Relaxed structures: Fm-3m TiN(100) on R-3 CaMgC2O6(21-34)

8 cells of TiN(100) on 1 of CaMgC2O6(21-34), with [01-1] along [01-1-1]; the film is strained by +4.1% and −3.6% in the plane and +0.3% along its normal. The learned potential PET-MAD placed the film on the substrate, for up to three pairs of terminations. DFT then relaxed up to 6 Å on each side of the interface, with the rest of the substrate held and the rest of the film rigid, and the same atoms of each slab alone.

The slab of R-3 CaMgC2O6(21-34) alone (26 C, 13 Ca, 13 Mg and 78 O atoms), relaxed in r2SCAN+rVV10:
130
Lattice="5.9474 0 0 -2.0748 12.0924 0 0 0 33.6" pbc="T T F"
O 0.215 11.257 7.123
O 1.407 3.388 7.555
O 1.17 5.615 7.643
C 1.039 4.444 8.138
O 0.007 9.25 8.162
C 0.166 10.556 8.153
Ca 1.613 1.2 8.304
Mg 0.418 7.278 8.323
O 4.455 6.893 8.624
O 3.327 11.443 8.881
O 5.459 1.529 9.273
O 0.474 4.352 9.347
O 0.137 11.151 9.315
C 5.136 0.319 9.644
Ca 3.99 9.368 9.693
C 4.126 6.397 9.757
Mg 4.748 3.357 9.857
O 3.756 5.178 9.902
O 2.885 2.389 10.021
O 1.214 7.296 10.158
O 4.607 0.144 10.813
O 4.127 7.204 10.767
O 1.798 9.332 10.843
C 1.233 8.212 11.076
C 2.387 2.12 11.177
Ca 1.748 5.152 11.155
Mg 0.806 11.185 11.19
O 1.871 0.965 11.405
O -1.013 10.234 11.615
O 5.276 3.116 11.772
O 2.365 3.032 12.083
O 0.703 7.958 12.219
O -0.285 5.222 12.371
C 5.182 4.061 12.64
Ca -0.142 0.98 12.665
Mg -1.178 7.049 12.674
C -1.574 10.012 12.751
O 2.947 6.117 13.032
O 3.89 8.864 13.033
O 1.26 11.063 13.209
O -1.675 10.973 13.592
O 3.747 1.075 13.835
O 4.65 3.816 13.775
Mg 2.835 2.901 14.13
Ca 1.798 8.948 14.13
C 1.175 12.004 14.086
C 2.421 5.891 14.174
O 1.924 4.728 14.425
O 1.021 1.986 14.484
O -0.676 6.922 14.668
O 2.336 6.832 15.051
O 0.639 11.767 15.235
O -0.264 9.025 15.294
C -0.761 7.862 15.546
C 0.485 1.75 15.633
Ca -0.138 4.806 15.589
Mg -1.176 10.852 15.589
O -0.013 0.587 15.885
O 2.957 9.937 15.944
O 3.335 2.78 16.128
O 0.399 2.69 16.511
O -1.298 7.626 16.695
O 3.747 4.884 16.754
Ca 3.873 0.664 17.049
C 3.25 3.721 17.006
Mg 2.835 6.711 17.049
C 2.421 9.7 17.093
O 1.924 8.537 17.344
O 1.021 5.796 17.404
O -0.676 10.731 17.587
O 2.336 10.641 17.97
O 1.811 0.742 18.213
O 2.713 3.484 18.154
Mg 0.899 2.569 18.509
Ca -0.138 8.615 18.509
C -0.761 11.672 18.465
C 0.484 5.559 18.552
O -0.013 4.396 18.804
O 5.032 1.654 18.863
O 3.335 6.589 19.047
O 0.399 6.5 19.43
O -1.298 11.435 19.614
O 3.747 8.693 19.673
C 3.25 7.53 19.925
C 4.496 1.417 20.012
Ca 3.873 4.474 19.968
Mg 2.835 10.52 19.968
O 3.998 0.254 20.263
O 1.021 9.605 20.323
O 1.399 2.448 20.506
O 4.42 2.34 20.9
O 1.793 4.541 21.123
O 2.723 7.303 21.069
Ca 1.928 0.356 21.412
C 1.3 3.389 21.388
Mg 0.923 6.374 21.451
C 0.472 9.372 21.453
O -0.004 8.215 21.718
O -0.922 5.504 21.75
O 3.351 10.481 21.975
O 0.359 10.324 22.312
O 0.761 3.154 22.532
O -0.041 0.395 22.86
Mg 4.856 2.24 22.945
C 4.474 5.24 22.877
Ca 3.896 8.299 22.894
C 3.272 11.314 22.94
O 3.959 4.084 23.082
O 3.098 1.192 23.294
O 1.469 6.212 23.421
O 4.403 6.153 23.785
O 1.881 8.308 24.048
O 2.707 10.995 24.043
Mg 0.873 10.02 24.226
C 1.411 7.133 24.336
C 2.445 0.944 24.38
Ca 1.981 4.106 24.457
O -0.859 9.147 24.684
O 0.224 11.818 24.804
O 1.821 1.842 25.022
O 4.9 2.345 25.131
Ca 0.135 0.148 25.538
O 0.948 6.873 25.477
C 4.88 3.561 25.575
O 0.018 4.26 25.637
Mg -0.9 6.145 25.7
O 3.811 4.181 25.92
C -1.479 9.042 25.862
O 4.248 7.867 26.308
O 4.118 10.111 26.447

The strained slab of Fm-3m TiN(100) alone (48 N and 48 Ti atoms), relaxed in r2SCAN+rVV10:
96
Lattice="5.9474 0 0 -2.0748 12.0924 0 0 0 24" pbc="T T F"
N 2.14 2.928 6.676
N 5.114 2.929 6.676
N -0.609 5.952 6.676
N 2.365 5.952 6.676
N -0.384 8.975 6.676
N 2.589 8.975 6.676
N -0.16 11.998 6.676
N 2.814 11.998 6.676
Ti 0.54 1.417 6.851
Ti 3.513 1.416 6.851
Ti 0.766 4.44 6.851
Ti 3.739 4.44 6.851
Ti 0.989 7.462 6.851
Ti 3.963 7.463 6.851
Ti -1.758 10.486 6.851
Ti 1.215 10.486 6.851
N 0.541 1.417 8.823
N 3.514 1.417 8.824
N 0.765 4.44 8.823
N 3.739 4.44 8.823
N 0.99 7.463 8.823
N 3.963 7.463 8.824
N -1.759 10.486 8.823
N 1.215 10.487 8.823
Ti 2.14 2.929 8.862
Ti 5.113 2.928 8.862
Ti -0.609 5.952 8.862
Ti 2.365 5.952 8.862
Ti -0.385 8.975 8.862
Ti 2.589 8.975 8.862
Ti -0.16 11.998 8.862
Ti 2.814 11.998 8.862
Ti 0.541 1.417 10.916
Ti 3.514 1.417 10.916
Ti 0.765 4.44 10.916
Ti 3.739 4.44 10.916
Ti 0.99 7.464 10.916
Ti 3.963 7.463 10.916
Ti -1.759 10.486 10.916
Ti 1.214 10.487 10.916
N 2.139 2.929 10.973
N 5.114 2.929 10.973
N -0.609 5.952 10.973
N 2.364 5.952 10.973
N -0.385 8.975 10.973
N 2.589 8.975 10.973
N -0.16 11.998 10.973
N 2.814 11.998 10.973
N 0.542 1.418 13.044
N 3.516 1.418 13.044
N 0.767 4.441 13.044
N 3.741 4.441 13.044
N 0.992 7.464 13.044
N 3.965 7.464 13.044
N -1.757 10.487 13.044
N 1.216 10.487 13.044
Ti 2.138 2.929 13.075
Ti 5.112 2.929 13.075
Ti -0.611 5.952 13.075
Ti 2.363 5.952 13.075
Ti -0.386 8.975 13.075
Ti 2.588 8.975 13.075
Ti -0.161 11.998 13.075
Ti 2.812 11.998 13.075
Ti 0.541 1.419 15.154
Ti 3.515 1.419 15.154
N 2.143 2.93 15.176
N 5.117 2.93 15.176
Ti 0.766 4.442 15.154
Ti 3.74 4.442 15.154
N -0.606 5.954 15.176
N 2.368 5.954 15.176
Ti 0.991 7.465 15.154
Ti 3.965 7.465 15.154
N -0.381 8.977 15.176
N 2.593 8.977 15.176
Ti -1.758 10.488 15.154
Ti 1.216 10.488 15.154
N -0.157 12 15.176
N 2.817 12 15.176
Ti 2.142 2.929 17.156
Ti 5.116 2.929 17.156
Ti -0.607 5.952 17.156
Ti 2.367 5.952 17.156
Ti -0.382 8.976 17.156
Ti 2.591 8.976 17.156
Ti -0.157 11.999 17.156
Ti 2.816 11.999 17.156
N 0.547 1.422 17.342
N 3.521 1.422 17.342
N 0.772 4.445 17.342
N 3.745 4.445 17.342
N 0.996 7.468 17.342
N 3.97 7.468 17.342
N -1.752 10.491 17.342
N 1.221 10.491 17.342
